Relaxed surfaces of GeCoFe6 (R-3m)

Miller indices refer to the conventional cell with roughly a = 8.1 Å, c = 5.0 Å. A slab's termination, or an adsorbate's site, needn't be the most stable one. Unless it was free, the lattice is the bulk crystal's, which may come from another functional.

A (11-20) slab (3 Co, 18 Fe and 3 Ge atoms, net moment 53.2 μB), relaxed in r2SCAN with the first 8 atoms held:
24
Lattice="4.9415 0 0 1.6472 4.6963 0 0 0 24.3079" pbc="T T F"
Fe 1.647 1.174 11.137
Fe 4.118 1.174 11.137
Fe 2.471 3.522 11.137
Fe 4.941 3.522 11.137
Ge 0 0 13.171
Co 2.471 0 13.171
Fe 0.824 2.348 13.171
Fe 3.294 2.348 13.171
Fe 4.125 1.119 7.006
Fe 2.463 3.578 7.006
Fe 1.657 1.213 7.153
Fe 4.932 3.483 7.153
Fe 0 0 9.094
Fe 2.471 0 9.106
Co 0.824 2.348 9.113
Ge 3.294 2.348 9.071
Fe 1.653 1.163 15.191
Fe 4.115 1.189 15.231
Fe 2.474 3.507 15.231
Fe 4.935 3.533 15.191
Co 0.824 2.348 17.104
Fe 0 0 17.191
Fe 2.471 0 17.186
Ge 3.294 2.348 17.45

A (10-11) slab (3 Co, 18 Fe and 3 Ge atoms, net moment 53.1 μB), relaxed in r2SCAN with the first 8 atoms held:
24
Lattice="4.9768 0 0 -1.6707 4.688 0 0 0 24.2536" pbc="T T F"
Co 0.853 1.209 11.115
Fe 3.341 1.209 11.115
Fe 0.018 3.553 11.115
Fe 2.506 3.553 11.115
Ge 0.035 0.05 13.138
Fe 2.524 0.05 13.138
Fe -0.8 2.394 13.138
Fe 1.688 2.394 13.138
Fe 0.8 1.134 7.009
Fe 3.29 1.231 7.118
Fe 0.055 3.513 7.118
Co 2.536 3.597 7.124
Fe 0.023 0.032 9.089
Fe 2.509 0.028 9.088
Fe -0.816 2.373 9.088
Ge 1.665 2.362 9.079
Fe 0.881 1.249 15.204
Fe 3.36 1.237 15.156
Fe 0.038 3.58 15.156
Co 2.507 3.556 15.171
Fe 0.006 0.008 17.125
Fe 2.49 0.099 17.14
Fe -0.743 2.379 17.14
Ge 1.755 2.489 17.373

A (21-31) slab (5 Co, 30 Fe and 5 Ge atoms, net moment 90.1 μB), relaxed in r2SCAN with the first 16 atoms held:
40
Lattice="4.9768 0 0 0.0352 8.091 0 0 0 24.6878" pbc="T T F"
Co 0.853 1.987 10.586
Fe 3.341 1.987 10.586
Fe 0.871 6.032 10.586
Fe 3.359 6.032 10.586
Ge 0.035 4.002 11.758
Fe 2.524 4.002 11.758
Fe 0.053 8.048 11.758
Fe 2.541 8.048 11.758
Fe 1.688 1.972 12.93
Fe 4.177 1.972 12.93
Fe 1.706 6.018 12.93
Co 4.194 6.018 12.93
Fe 0.871 3.988 14.102
Fe 3.359 3.988 14.102
Fe 0.888 8.033 14.102
Ge 3.377 8.033 14.102
Ge 3.573 4.089 7.006
Fe 0.876 8.077 7.036
Fe 1.073 4.024 7.168
Fe 3.377 8.005 7.228
Fe 2.467 2.065 8.139
Fe 4.965 2.009 8.197
Fe 0.026 6.026 8.204
Co 2.485 5.985 8.239
Ge 1.68 0 9.416
Fe 4.175 4.014 9.424
Fe 4.204 8.06 9.411
Fe 1.681 4.001 9.461
Fe 4.966 6.024 15.201
Fe 0.031 1.956 15.258
Co 2.505 2.005 15.272
Fe 2.491 5.971 15.296
Fe 1.749 8.034 16.439
Fe 4.295 3.986 16.48
Fe 4.254 8.02 16.499
Ge 1.825 3.932 16.77
Co 0.743 6.032 17.344
Fe 3.242 1.923 17.518
Fe 0.711 1.835 17.558
Fe 3.251 6.062 17.563

A (13-41) slab (6 Co, 36 Fe and 6 Ge atoms, net moment 108.9 μB), relaxed in r2SCAN with the first 16 atoms held:
48
Lattice="5.7366 0 0 2.8072 9.0556 0 0 0 24.1331" pbc="T T F"
Fe 2.822 4.508 10.704
Fe 5.691 4.508 10.704
Fe 4.226 9.036 10.704
Co 7.094 9.036 10.704
Fe 2.838 1.788 11.612
Ge 5.706 1.788 11.612
Fe 4.241 6.316 11.612
Fe 7.11 6.316 11.612
Co 1.388 3.595 12.521
Fe 4.257 3.595 12.521
Fe 2.792 8.123 12.521
Fe 5.66 8.123 12.521
Fe 1.404 0.874 13.429
Fe 4.272 0.874 13.429
Ge 2.807 5.402 13.429
Fe 5.675 5.402 13.429
Fe 4.374 1.619 7.146
Fe 2.838 6.263 7.148
Co 1.297 1.573 7.225
Fe 5.665 6.34 7.204
Ge 2.838 3.599 7.744
Fe 4.193 8.212 7.892
Fe 7.164 8.169 7.891
Fe 5.669 3.599 7.96
Fe 2.873 0.882 8.91
Co 4.24 5.395 8.862
Fe 7.137 5.408 8.858
Fe 5.704 0.892 8.966
Fe 1.417 2.731 9.756
Fe 4.255 2.733 9.77
Fe 2.807 7.236 9.791
Ge 5.682 7.249 9.765
Fe 5.704 2.677 14.34
Co 4.236 7.211 14.334
Fe 7.077 7.21 14.346
Fe 2.819 2.677 14.351
Fe 4.25 4.508 15.247
Fe 8.526 9.026 15.222
Fe 7.108 4.503 15.284
Ge 5.611 9.031 15.273
Co 4.298 1.778 16.108
Fe 2.797 6.339 16.112
Fe 1.338 1.75 16.224
Fe 5.647 6.308 16.195
Fe 2.845 3.607 16.952
Fe 7.186 8.197 17.004
Ge 5.624 3.581 17.062
Fe 4.093 8.148 17.063

A (12-32) slab (6 Co, 36 Fe and 6 Ge atoms, net moment 109.2 μB), relaxed in r2SCAN with the first 16 atoms held:
48
Lattice="5.7366 0 0 -2.8377 9.0847 0 0 0 24.101" pbc="T T F"
Fe 1.449 0.901 10.692
Co 4.318 0.901 10.692
Ge 0.031 5.443 10.692
Fe 2.899 5.443 10.692
Fe 1.465 3.622 11.598
Fe 4.333 3.622 11.598
Fe 0.046 8.165 11.598
Fe 2.914 8.165 11.598
Fe 0.031 1.801 12.503
Ge 2.899 1.801 12.503
Co -1.388 6.344 12.503
Fe 1.48 6.344 12.503
Fe 0.046 4.523 13.409
Fe 2.914 4.523 13.409
Fe -1.373 9.065 13.409
Fe 1.495 9.065 13.409
Ge 2.834 3.718 7.073
Fe 1.316 8.265 7.078
Fe 0.015 3.711 7.167
Co -1.266 8.196 7.225
Fe 1.446 1.797 7.893
Fe 4.272 1.838 7.88
Fe 2.891 6.368 7.902
Fe 0.049 6.38 8.012
Fe 2.885 0.025 8.91
Ge 5.7 0.044 8.861
Co 1.462 4.544 8.874
Fe 4.312 4.549 8.862
Fe 0.015 2.708 9.766
Fe 2.887 2.706 9.769
Fe -1.417 7.268 9.769
Fe 1.489 7.259 9.768
Co 1.452 2.739 14.347
Fe 4.361 2.731 14.346
Fe 0.054 7.243 14.304
Ge 2.944 7.242 14.325
Fe 0.047 0.878 15.201
Fe 2.903 0.903 15.151
Fe -1.357 5.406 15.281
Fe 1.471 5.414 15.253
Co 1.416 8.183 16.124
Fe 2.918 3.566 16.151
Fe -1.293 8.213 16.176
Ge 0.061 3.558 16.355
Fe 2.906 6.433 16.888
Fe 4.27 1.534 16.96
Fe 1.582 1.605 16.985
Fe 0.082 6.331 16.97

A (32-51) slab (7 Co, 42 Fe and 7 Ge atoms, net moment 126.1 μB), relaxed in r2SCAN with the first 20 atoms held:
56
Lattice="4.9768 0 0 -1.6002 12.3466 0 0 0 24.8924" pbc="T T F"
Ge 0.035 5.264 10.91
Fe 2.524 5.264 10.91
Fe -0.765 11.438 10.91
Fe 1.724 11.438 10.91
Fe 0.018 1.292 11.678
Fe 2.506 1.292 11.678
Co -0.783 7.466 11.678
Fe 1.706 7.466 11.678
Fe 1.688 3.494 12.446
Fe 4.177 3.494 12.446
Fe 0.888 9.667 12.446
Ge 3.377 9.667 12.446
Fe 0.871 5.695 13.214
Fe 3.359 5.695 13.214
Fe 0.07 11.868 13.214
Co 2.559 11.868 13.214
Fe 0.853 1.723 13.982
Ge 3.341 1.723 13.982
Fe 0.053 7.896 13.982
Fe 2.541 7.896 13.982
Fe 0.851 0.388 7.046
Fe 3.342 0.379 7.247
Fe 2.554 2.638 7.807
Ge 1.956 8.821 7.762
Fe 0.058 2.552 7.908
Fe -0.543 8.784 7.931
Fe 4.142 4.826 8.523
Co 0.865 10.915 8.61
Fe 3.376 10.945 8.574
Fe 1.676 4.803 8.67
Fe 3.331 7.046 9.346
Fe 0.84 7.071 9.271
Ge 1.69 0.842 9.381
Fe 4.177 0.828 9.387
Co 0.86 3.051 10.143
Fe 3.351 3.062 10.129
Fe 0.049 9.228 10.198
Fe 2.544 9.228 10.155
Fe 0.016 3.905 14.729
Co 2.491 3.961 14.74
Fe 1.735 10.121 14.727
Fe -0.757 10.108 14.787
Fe 3.317 12.318 15.441
Fe -0.664 6.115 15.547
Fe 0.836 12.276 15.529
Ge 1.827 6.211 15.795
Co 0.886 8.431 16.17
Fe 1.687 2.16 16.295
Fe 3.391 8.361 16.258
Fe 4.196 2.166 16.358
Fe 3.227 4.338 16.945
Fe 0.705 4.278 16.984
Fe 2.5 10.579 17.008
Ge 0.021 10.421 17.311
Co 0.652 0.319 17.557
Fe 3.144 0.386 17.746

A (02-21) slab (4 Co, 24 Fe and 4 Ge atoms, net moment 72.9 μB), relaxed in r2SCAN with the first 16 atoms held:
32
Lattice="5.7366 0 0 -0.0306 5.7365 0 0 0 24.1787" pbc="T T F"
Ge 2.838 2.853 9.938
Fe 5.706 2.853 9.938
Fe 2.822 5.721 9.938
Fe 5.691 5.721 9.938
Fe 1.404 1.411 11.372
Fe 4.272 1.411 11.372
Fe 1.388 4.279 11.372
Co 4.257 4.279 11.372
Fe 2.822 2.838 12.806
Fe 5.691 2.838 12.806
Fe 2.807 5.706 12.806
Ge 5.675 5.706 12.806
Co 1.388 1.396 14.24
Fe 4.257 1.396 14.24
Fe 1.373 4.264 14.24
Fe 4.241 4.264 14.24
Ge 0.024 0.024 6.946
Fe 2.828 0.008 7.116
Fe -0.007 2.828 7.116
Fe 2.839 2.854 7.232
Fe 4.278 4.301 8.448
Co 1.399 1.406 8.482
Fe 4.287 1.411 8.472
Fe 1.388 4.294 8.472
Fe 5.678 5.708 15.585
Fe 5.684 2.806 15.691
Fe 2.775 5.698 15.691
Ge 2.791 2.806 15.809
Co 4.43 4.454 17.03
Fe 4.355 1.23 17.137
Fe 1.207 4.361 17.137
Fe 1.218 1.224 17.163

A (32-51) slab (7 Co, 42 Fe and 7 Ge atoms, net moment 125.9 μB), relaxed in r2SCAN with the first 24 atoms held:
56
Lattice="4.9768 0 0 -1.6002 12.3466 0 0 0 24.1244" pbc="T T F"
Fe 0.018 1.292 10.142
Fe 2.506 1.292 10.142
Co -0.783 7.466 10.142
Fe 1.706 7.466 10.142
Fe 1.688 3.494 10.91
Fe 4.177 3.494 10.91
Fe 0.888 9.667 10.91
Ge 3.377 9.667 10.91
Fe 0.871 5.695 11.678
Fe 3.359 5.695 11.678
Fe 0.07 11.868 11.678
Co 2.559 11.868 11.678
Fe 0.853 1.723 12.446
Ge 3.341 1.723 12.446
Fe 0.053 7.896 12.446
Fe 2.541 7.896 12.446
Fe 0.035 3.925 13.214
Co 2.524 3.925 13.214
Fe -0.765 10.098 13.214
Fe 1.724 10.098 13.214
Fe -0.783 6.126 13.982
Ge 1.706 6.126 13.982
Fe -1.583 12.299 13.982
Fe 0.906 12.299 13.982
Fe 4.194 4.814 7.044
Fe 1.712 4.827 7.24
Fe 3.55 10.997 7.152
Co 1.069 11.083 7.343
Ge 1.72 0.989 7.638
Fe 0.929 7.094 7.779
Fe 4.208 0.83 7.87
Fe 3.415 6.985 7.897
Fe 2.491 9.223 8.536
Co 0.796 3.016 8.584
Fe 3.306 3.044 8.577
Fe 0.021 9.234 8.592
Ge 0.055 5.28 9.379
Fe 2.536 5.259 9.385
Fe -0.702 11.461 9.369
Fe 1.791 11.428 9.454
Fe 1.69 2.183 14.679
Fe 4.165 2.165 14.737
Fe 3.344 8.319 14.717
Co 0.853 8.382 14.732
Fe 3.385 4.355 15.545
Fe 2.677 10.555 15.55
Fe 0.897 4.325 15.627
Ge 0.199 10.651 15.8
Co 0.815 0.526 16.149
Fe 0.047 6.605 16.204
Fe 3.315 0.469 16.255
Fe 2.56 6.572 16.34
Fe 1.61 8.764 16.932
Fe 2.242 2.635 16.954
Fe -0.931 8.732 16.95
Ge -0.261 2.584 17.138

A (31-42) slab (7 Co, 42 Fe and 7 Ge atoms, net moment 126 μB), relaxed in r2SCAN with the first 20 atoms held:
56
Lattice="4.9768 0 0 1.7059 12.375 0 0 0 24.8677" pbc="T T F"
Co 0.853 0.841 10.901
Fe 3.341 0.841 10.901
Ge 1.706 7.028 10.901
Fe 4.194 7.028 10.901
Fe 0.871 4.813 11.668
Fe 3.359 4.813 11.668
Fe 1.724 11 11.668
Fe 4.212 11 11.668
Fe 2.524 2.598 12.434
Ge 5.012 2.598 12.434
Fe 3.377 8.785 12.434
Co 5.865 8.785 12.434
Fe 1.688 0.382 13.2
Fe 4.177 0.382 13.2
Fe 2.541 6.57 13.2
Fe 5.03 6.57 13.2
Fe 1.706 4.355 13.966
Co 4.194 4.355 13.966
Fe 2.559 10.542 13.966
Ge 5.047 10.542 13.966
Fe 2.554 11.965 7.058
Fe 5.046 11.796 7.226
Ge 3.583 3.603 7.782
Fe 1.078 3.511 7.933
Co 4.248 9.657 7.948
Fe 1.79 9.753 7.877
Fe 2.474 1.406 8.505
Fe 5.82 7.502 8.503
Fe 4.969 1.34 8.57
Fe 3.343 7.459 8.661
Co 2.489 5.231 9.336
Fe 4.988 5.267 9.328
Ge 3.402 11.517 9.387
Fe 5.891 11.472 9.383
Fe 4.178 3.063 10.147
Fe 2.557 9.246 10.129
Fe 5.051 9.228 10.139
Fe 1.685 3.042 10.177
Fe 3.36 2.126 14.712
Fe 1.656 8.372 14.667
Fe 0.882 2.129 14.768
Fe 4.156 8.29 14.756
Fe 1.055 6.118 15.545
Fe 1.702 12.3 15.476
Co 4.171 12.335 15.489
Ge 3.571 5.987 15.801
Fe 2.512 3.807 16.241
Fe 5.016 3.878 16.217
Fe 3.399 10.107 16.282
Fe 5.906 10.079 16.326
Co 2.433 7.951 16.755
Fe 4.115 1.678 16.985
Fe 4.941 7.944 16.991
Ge 1.628 1.697 17.257
Fe 2.321 11.818 17.717
Fe 4.851 11.885 17.67

A (10-10) slab (5 Co, 30 Fe and 5 Ge atoms, net moment 90.2 μB), relaxed in r2SCAN with the first 16 atoms held:
40
Lattice="4.9415 0 0 0 8.1343 0 0 0 24.7068" pbc="T T F"
Fe 0 0 10.592
Fe 2.471 0 10.592
Ge 0 4.067 10.592
Co 2.471 4.067 10.592
Fe 0.824 2.034 11.766
Fe 3.294 2.034 11.766
Fe 0.824 6.101 11.766
Fe 3.294 6.101 11.766
Ge 1.647 0 12.94
Co 4.118 0 12.94
Fe 1.647 4.067 12.94
Fe 4.118 4.067 12.94
Fe 0 2.034 14.115
Fe 2.471 2.034 14.115
Fe 0 6.101 14.115
Fe 2.471 6.101 14.115
Fe 4.811 2.01 7.174
Fe 2.33 2.161 7.176
Fe 2.33 5.974 7.176
Fe 4.811 6.124 7.174
Ge 3.304 0 8.017
Fe 0.871 4.067 8.14
Co 0.839 0 8.263
Fe 3.326 4.067 8.276
Fe 1.622 2.045 9.439
Fe 4.089 2.001 9.421
Fe 1.622 6.09 9.439
Fe 4.089 6.134 9.421
Fe 3.302 0 15.226
Fe 0.837 0 15.286
Co 0.83 4.067 15.281
Ge 3.3 4.067 15.293
Fe 1.607 2.037 16.504
Fe 4.054 1.986 16.522
Fe 1.607 6.098 16.504
Fe 4.054 6.149 16.522
Co 2.681 0 17.446
Fe 0.041 4.067 17.473
Ge 0.217 0 17.704
Fe 2.509 4.067 17.686

A (01-12) slab (5 Co, 30 Fe and 5 Ge atoms, net moment 90 μB), relaxed in r2SCAN with the first 16 atoms held:
40
Lattice="4.9768 0 0 0 8.1343 0 0 0 24.6317" pbc="T T F"
Fe 0.835 2.034 10.567
Fe 3.324 2.034 10.567
Fe 0.835 6.101 10.567
Fe 3.324 6.101 10.567
Fe 1.671 0 11.733
Co 4.159 0 11.733
Ge 1.671 4.067 11.733
Fe 4.159 4.067 11.733
Fe 0.018 2.034 12.899
Fe 2.506 2.034 12.899
Fe 0.018 6.101 12.899
Fe 2.506 6.101 12.899
Fe 0.853 0 14.064
Ge 3.341 0 14.064
Co 0.853 4.067 14.064
Fe 3.341 4.067 14.064
Ge 3.019 4.067 7.041
Fe 3.241 0 7.15
Fe 0.549 4.067 7.142
Co 0.791 0 7.183
Fe 1.666 2.037 8.192
Fe 4.175 2.097 8.176
Fe 4.175 6.037 8.176
Fe 1.666 6.097 8.192
Fe 2.472 0 9.38
Ge 4.94 0 9.43
Fe 0 4.067 9.442
Co 2.488 4.067 9.415
Fe 1.702 2.041 15.209
Fe 4.193 2.062 15.233
Fe 1.702 6.093 15.209
Fe 4.193 6.072 15.233
Fe 0.039 0 16.393
Co 2.5 0 16.422
Fe 2.429 4.067 16.468
Ge 4.909 4.067 16.631
Fe 3.468 1.923 17.463
Fe 1.012 1.952 17.481
Fe 1.012 6.182 17.481
Fe 3.468 6.211 17.463

A (11-23) slab (7 Co, 42 Fe and 7 Ge atoms, net moment 126 μB), relaxed in r2SCAN with the first 20 atoms held:
56
Lattice="4.9768 0 0 -1.6707 12.4222 0 0 0 24.8269" pbc="T T F"
Fe 0.018 5.336 10.887
Fe 2.506 5.336 10.887
Fe -0.818 11.547 10.887
Ge 1.671 11.547 10.887
Co 0.853 3.12 11.65
Fe 3.341 3.12 11.65
Fe 0.018 9.331 11.65
Fe 2.506 9.331 11.65
Fe 1.688 0.903 12.413
Fe 4.177 0.903 12.413
Fe 0.853 7.115 12.413
Ge 3.341 7.115 12.413
Fe 1.688 4.898 13.177
Fe 4.177 4.898 13.177
Co 0.853 11.109 13.177
Fe 3.341 11.109 13.177
Ge 0.035 2.682 13.94
Fe 2.524 2.682 13.94
Fe -0.8 8.893 13.94
Fe 1.688 8.893 13.94
Fe -0.043 3.982 7.169
Co 2.482 3.993 7.188
Fe 0.785 1.736 7.804
Ge -0.279 8.016 7.808
Fe 3.279 1.826 7.889
Fe 2.228 7.989 7.903
Fe 3.34 5.808 8.56
Fe 0.874 5.869 8.555
Fe 0.022 11.98 8.618
Co 2.518 12.045 8.637
Fe 0.887 9.72 9.294
Fe 3.355 9.8 9.3
Ge 1.629 3.571 9.392
Fe 4.139 3.579 9.359
Fe 0.007 1.34 10.114
Fe 2.489 1.34 10.118
Co -0.818 7.561 10.136
Fe 1.677 7.551 10.167
Fe 0.892 0.442 14.704
Fe 3.374 0.471 14.673
Fe 0.042 6.666 14.689
Co 2.515 6.658 14.732
Fe 3.401 4.465 15.441
Fe 0.919 4.485 15.473
Fe 2.363 10.654 15.546
Ge -0.139 10.613 15.689
Fe 1.73 2.245 16.238
Fe 0.846 8.387 16.214
Fe 3.334 8.395 16.185
Co 4.182 2.236 16.263
Fe 0.151 0.149 16.916
Fe 2.669 0.101 16.911
Fe -0.68 6.189 16.971
Ge 1.822 6.305 17.173
Fe 0.225 3.939 17.643
Fe 2.745 3.997 17.654
